Relaxed structures: PtAgBi2

In PtAgBi2, a fraction x of the Ag atoms was replaced by Cu. Every composition used one cell of 16 atoms with 4 of these sites, and the atoms and the lattice relaxed.

PtAgBi2 (P-3m1), relaxed in PBEsol (VASP):
{"group": "P-3m1", "cell": {"a": 4.43, "c": 5.607}, "sites": [["Ag", "1b", 0, 0, 0.5], ["Bi", "2d", "1/3", "2/3", 0.7801], ["Pt", "1a", 0, 0, 0]]}

PtAgBi2 (P-3m1), relaxed in SOGGA (VASP):
{"group": "P-3m1", "cell": {"a": 4.411, "c": 5.574}, "sites": [["Ag", "1b", 0, 0, 0.5], ["Bi", "2d", "1/3", "2/3", 0.7791], ["Pt", "1a", 0, 0, 0]]}

Pt4CuAg3Bi8 (P-3m1), relaxed in PBEsol (VASP):
{"group": "P-3m1", "cell": {"a": 8.837, "c": 5.524}, "sites": [["Ag", "3f", 0, 0.5, 0.5], ["Bi", "2d", "1/3", "2/3", 0.2158], ["Bi", "6i", 0.1636, 0.3272, 0.7709], ["Cu", "1b", 0, 0, 0.5], ["Pt", "1a", 0, 0, 0], ["Pt", "3e", 0, 0.5, 0]]}

Pt4CuAg3Bi8 (P-3m1), relaxed in SOGGA (VASP):
{"group": "P-3m1", "cell": {"a": 8.802, "c": 5.49}, "sites": [["Ag", "3f", 0, 0.5, 0.5], ["Bi", "2d", "1/3", "2/3", 0.7834], ["Bi", "6i", 0.1637, 0.3274, 0.2299], ["Cu", "1b", 0, 0, 0.5], ["Pt", "1a", 0, 0, 0], ["Pt", "3e", 0, 0.5, 0]]}

Pt2CuAgBi4 (P2/m), relaxed in r2SCAN (VASP):
{"group": "P2/m", "cell": {"a": 5.512, "b": 4.424, "c": 7.694, "beta": 90.19}, "sites": [["Ag", "1h", 0.5, 0.5, 0.5], ["Bi", "2m", 0.2215, 0, 0.6731], ["Bi", "2n", 0.2352, 0.5, 0.16], ["Cu", "1d", 0.5, 0, 0], ["Pt", "1a", 0, 0, 0], ["Pt", "1f", 0, 0.5, 0.5]]}

Pt2CuAgBi4 (P2/m), relaxed in PBEsol (VASP):
{"group": "P2/m", "cell": {"a": 5.437, "b": 4.396, "c": 7.647, "beta": 90.19}, "sites": [["Ag", "1h", 0.5, 0.5, 0.5], ["Bi", "2m", 0.2251, 0, 0.6731], ["Bi", "2n", 0.2384, 0.5, 0.1603], ["Cu", "1d", 0.5, 0, 0], ["Pt", "1a", 0, 0, 0], ["Pt", "1f", 0, 0.5, 0.5]]}

Pt2CuAgBi4 (P2/m), relaxed in SOGGA (VASP):
{"group": "P2/m", "cell": {"a": 5.405, "b": 4.378, "c": 7.617, "beta": 90.2}, "sites": [["Ag", "1h", 0.5, 0.5, 0.5], ["Bi", "2m", 0.2256, 0, 0.6731], ["Bi", "2n", 0.2389, 0.5, 0.1604], ["Cu", "1d", 0.5, 0, 0], ["Pt", "1a", 0, 0, 0], ["Pt", "1f", 0, 0.5, 0.5]]}

Pt4Cu3AgBi8 (P-3m1), relaxed in PBEsol (VASP):
{"group": "P-3m1", "cell": {"a": 8.789, "c": 5.344}, "sites": [["Ag", "1b", 0, 0, 0.5], ["Bi", "2d", "1/3", "2/3", 0.754], ["Bi", "6i", 0.1699, 0.3397, 0.2342], ["Cu", "3f", 0, 0.5, 0.5], ["Pt", "1a", 0, 0, 0], ["Pt", "3e", 0, 0.5, 0]]}

Pt4Cu3AgBi8 (P-3m1), relaxed in SOGGA (VASP):
{"group": "P-3m1", "cell": {"a": 8.75, "c": 5.315}, "sites": [["Ag", "1b", 0, 0, 0.5], ["Bi", "2d", "1/3", "2/3", 0.7533], ["Bi", "6i", 0.1699, 0.3397, 0.235], ["Cu", "3f", 0, 0.5, 0.5], ["Pt", "1a", 0, 0, 0], ["Pt", "3e", 0, 0.5, 0]]}

PtCuBi2 (P-3m1), relaxed in r2SCAN (VASP):
{"group": "P-3m1", "cell": {"a": 4.407, "c": 5.304}, "sites": [["Bi", "2d", "1/3", "2/3", 0.2406], ["Cu", "1b", 0, 0, 0.5], ["Pt", "1a", 0, 0, 0]]}

PtCuBi2 (P-3m1), relaxed in PBEsol (VASP):
{"group": "P-3m1", "cell": {"a": 4.382, "c": 5.243}, "sites": [["Bi", "2d", "1/3", "2/3", 0.243], ["Cu", "1b", 0, 0, 0.5], ["Pt", "1a", 0, 0, 0]]}

PtCuBi2 (P-3m1), relaxed in SOGGA (VASP):
{"group": "P-3m1", "cell": {"a": 4.362, "c": 5.216}, "sites": [["Bi", "2d", "1/3", "2/3", 0.2439], ["Cu", "1b", 0, 0, 0.5], ["Pt", "1a", 0, 0, 0]]}
